Relaxed structures from a DFT study of one Sb atom on free-standing monolayer 1T-PtSe2 with one Se vacancy in the upper face

They can include metastable forms and reference structures, such as a clean host or a free molecule. Learned potentials proposed many of the starting structures, and made any amorphous part.

A slab (Pt16SbSe31, net moment 1 μB), relaxed in r2SCAN+rVV10:
48
Lattice="14.737 0 0 -7.3685 12.7626 0 0 0 17" pbc="T T F"
Se 3.76 2.186 7.017
Se 10.971 2.176 7.007
Se 7.357 8.411 7.017
Se 7.363 2.139 7.056
Se -1.834 5.304 7.087
Se 1.832 5.307 7.1
Se 5.507 5.328 7.079
Se 9.202 5.319 7.059
Se -3.679 8.5 7.067
Se 0.007 8.502 7.077
Se 3.686 8.519 7.096
Se -5.526 11.7 7.112
Se -1.833 11.699 7.064
Se 1.854 11.699 7.081
Se -0.004 2.078 7.166
Se 5.56 11.724 7.156
Pt 1.87 1.044 8.444
Pt 5.531 1.072 8.382
Pt 9.192 1.073 8.39
Pt -0.007 4.242 8.438
Pt 3.677 4.25 8.418
Pt 7.357 4.262 8.386
Pt 11.038 4.264 8.397
Pt -1.838 7.439 8.402
Pt 1.841 7.444 8.416
Pt 9.205 7.44 8.386
Pt 5.527 7.454 8.415
Pt -3.668 10.627 8.397
Pt 0.006 10.635 8.4
Pt 3.687 10.646 8.431
Pt 7.394 10.625 8.434
Pt 12.857 1.08 8.48
Se 5.527 3.187 9.726
Se 9.194 3.199 9.71
Se -3.688 6.393 9.732
Se -0.004 6.383 9.74
Se 7.371 6.385 9.728
Se -5.499 9.558 9.737
Se -1.833 9.567 9.724
Se 1.838 9.574 9.737
Se -3.649 12.747 9.737
Se -0.011 12.76 9.727
Se 10.996 0.015 9.753
Se 1.843 3.183 9.765
Se 12.854 3.225 9.758
Se 3.68 6.386 9.753
Se 5.532 9.58 9.759
Sb 14.702 0.026 9.993

A slab (Pt16SbSe31, net moment 1 μB), relaxed in r2SCAN+rVV10:
48
Lattice="14.737 0 0 -7.3685 12.7626 0 0 0 17" pbc="T T F"
Sb 7.367 10.138 6.455
Se 7.366 7.743 7.31
Se -3.681 8.511 7.741
Se 3.676 8.511 7.741
Se -5.436 11.864 7.725
Se 5.431 11.863 7.724
Se 5.482 5.188 7.827
Se 9.251 5.188 7.827
Se -0.002 8.523 7.814
Se -1.84 11.723 7.828
Se 1.835 11.723 7.829
Se 7.367 2.098 7.859
Se -0.002 2.184 7.87
Se 3.737 2.19 7.856
Se 10.993 2.191 7.854
Se -1.851 5.321 7.864
Se 1.846 5.321 7.864
Pt 5.536 7.402 9.016
Pt 9.196 7.402 9.016
Pt 7.366 10.877 8.985
Pt 1.802 1.124 9.142
Pt 12.932 1.123 9.141
Pt -1.851 7.473 9.137
Pt 1.846 7.474 9.137
Pt -3.708 10.644 9.08
Pt 3.704 10.643 9.08
Pt -0.002 10.653 9.148
Pt 5.492 1.056 9.198
Pt 9.241 1.055 9.198
Pt 7.366 4.209 9.172
Pt -0.003 4.295 9.197
Pt 3.665 4.253 9.229
Pt 11.067 4.253 9.229
Se 5.66 9.625 10.247
Se 9.072 9.626 10.247
Se 7.366 6.386 10.395
Se -1.885 9.603 10.441
Se 1.881 9.603 10.442
Se -1.8 3.192 10.544
Se 1.796 3.193 10.545
Se 5.522 3.179 10.536
Se 9.211 3.179 10.536
Se -0.003 6.441 10.497
Se -3.72 6.457 10.463
Se 3.716 6.458 10.463
Se -3.769 12.746 10.472
Se 3.766 12.746 10.471
Se -0.002 12.758 10.501

A slab (Pt16SbSe31, net moment 1 μB), relaxed in r2SCAN+rVV10:
48
Lattice="14.737 0 0 -7.3685 12.7626 0 0 0 17" pbc="T T F"
Sb -0.006 0.357 6.123
Se -0.002 2.007 8.11
Se -5.571 11.71 8.076
Se 5.567 11.711 8.076
Se 3.727 2.142 8.168
Se 7.367 2.135 8.198
Se 11.006 2.142 8.168
Se -1.845 5.315 8.167
Se 1.841 5.315 8.167
Se 5.536 5.307 8.193
Se 9.197 5.307 8.194
Se -3.686 8.512 8.183
Se -0.002 8.514 8.158
Se 3.682 8.512 8.182
Se 7.367 8.466 8.169
Se -1.844 11.688 8.192
Se 1.84 11.688 8.192
Pt 1.833 1.03 9.412
Pt 12.9 1.031 9.412
Pt 7.367 10.66 9.395
Pt 5.508 1.055 9.519
Pt 9.224 1.055 9.519
Pt 3.672 4.236 9.508
Pt 11.061 4.236 9.508
Pt -0.002 4.282 9.484
Pt 7.366 4.251 9.536
Pt -1.845 7.445 9.485
Pt 1.841 7.445 9.485
Pt 5.533 7.461 9.511
Pt 9.2 7.461 9.511
Pt -3.671 10.621 9.515
Pt -0.002 10.627 9.508
Pt 3.667 10.621 9.514
Se 1.803 3.12 10.787
Se 12.93 3.12 10.787
Se 3.681 6.379 10.815
Se 11.051 6.379 10.815
Se -0.002 6.456 10.84
Se 5.568 9.638 10.791
Se 9.165 9.638 10.791
Se -3.758 12.755 10.797
Se -0.002 12.757 10.831
Se 3.754 12.755 10.798
Se 5.515 3.184 10.855
Se 9.218 3.184 10.855
Se 7.366 6.389 10.853
Se -1.767 9.51 10.877
Se 1.763 9.511 10.877

A slab (Pt16SbSe31, net moment 1 μB), relaxed in r2SCAN+rVV10:
48
Lattice="14.737 0 0 -7.3685 12.7626 0 0 0 17" pbc="T T F"
Se 3.856 2.192 6.904
Se 7.398 8.327 6.904
Se -5.485 11.676 6.933
Se 0.051 2.204 6.962
Se 1.862 5.269 6.972
Se 5.587 5.282 7.016
Se -3.663 8.487 7.031
Se 0.005 8.506 7.014
Se 3.736 8.515 6.972
Se 5.484 11.616 6.962
Se -1.813 11.691 7.031
Se 7.461 2.111 7.116
Se 9.27 5.246 7.116
Se -1.865 5.295 7.128
Se 1.85 11.73 7.128
Se 11.188 2.049 7.512
Pt 1.92 1.087 8.232
Pt 7.387 10.557 8.231
Pt 3.721 4.239 8.315
Pt 1.87 7.429 8.294
Pt 5.557 7.421 8.314
Pt -3.674 10.63 8.327
Pt 5.538 1.055 8.355
Pt 7.399 4.236 8.419
Pt 0.034 4.271 8.394
Pt 9.223 7.439 8.355
Pt -1.827 7.453 8.383
Pt 0 10.619 8.383
Pt 3.686 10.597 8.394
Pt 9.181 1.018 8.567
Pt 11.077 4.302 8.567
Sb 14.137 0.347 8.8
Se 3.636 0.004 9.624
Se 1.895 3.15 9.639
Se 3.697 6.374 9.639
Se 5.588 9.546 9.638
Se 9.183 9.612 9.624
Se 5.522 3.179 9.692
Se 0.063 6.403 9.669
Se 7.376 6.391 9.692
Se 1.855 9.506 9.669
Se -1.852 9.577 9.694
Se -3.686 6.486 9.763
Se -0.091 12.711 9.763
Pt 12.194 1.468 9.901
Se 9.192 3.202 9.871
Se -1.733 3.699 10.096
Se 3.298 12.414 10.095

A slab (Pt16SbSe31, net moment 1 μB), relaxed in r2SCAN+rVV10:
48
Lattice="14.737 0 0 -7.3685 12.7626 0 0 0 17" pbc="T T F"
Sb -0.341 0.708 6.649
Se 0.797 2.929 6.7
Se 4.042 2.324 7.257
Se -5.58 11.582 7.273
Se -1.871 5.353 7.421
Se 7.391 2.126 7.545
Se 10.919 2.088 7.454
Se 9.224 5.305 7.53
Se 5.605 5.366 7.531
Se 1.972 5.515 7.465
Se 7.342 8.38 7.49
Se -3.713 8.511 7.51
Se 5.282 11.395 7.466
Se -1.863 11.702 7.506
Se -0.008 8.51 7.58
Se 3.629 8.485 7.648
Se 1.791 11.646 7.634
Pt 1.874 1.153 8.264
Pt 12.769 0.831 8.598
Pt 0.075 4.328 8.604
Pt 7.276 10.609 8.705
Pt 5.51 1.083 8.815
Pt 11.096 4.188 8.784
Pt 3.743 4.29 8.768
Pt -1.886 7.432 8.827
Pt -3.747 10.654 8.784
Pt 9.187 1.037 8.9
Pt 7.404 4.255 8.869
Pt 5.53 7.449 8.912
Pt 9.193 7.453 8.856
Pt -0.077 10.626 8.91
Pt 1.804 7.457 8.968
Pt 3.574 10.558 9.01
Se -1.668 2.981 9.825
Se 3.419 0.109 9.905
Se 1.844 3.093 9.857
Se 11.049 6.326 10.139
Se 9.117 9.661 10.099
Se 5.521 3.199 10.152
Se 9.26 3.179 10.181
Se -0.084 6.303 10.173
Se 3.678 6.355 10.235
Se 7.388 6.376 10.211
Se -1.934 9.556 10.182
Se 5.559 9.608 10.223
Se -0.077 12.755 10.23
Se 3.632 12.72 10.289
Se 1.693 9.561 10.351
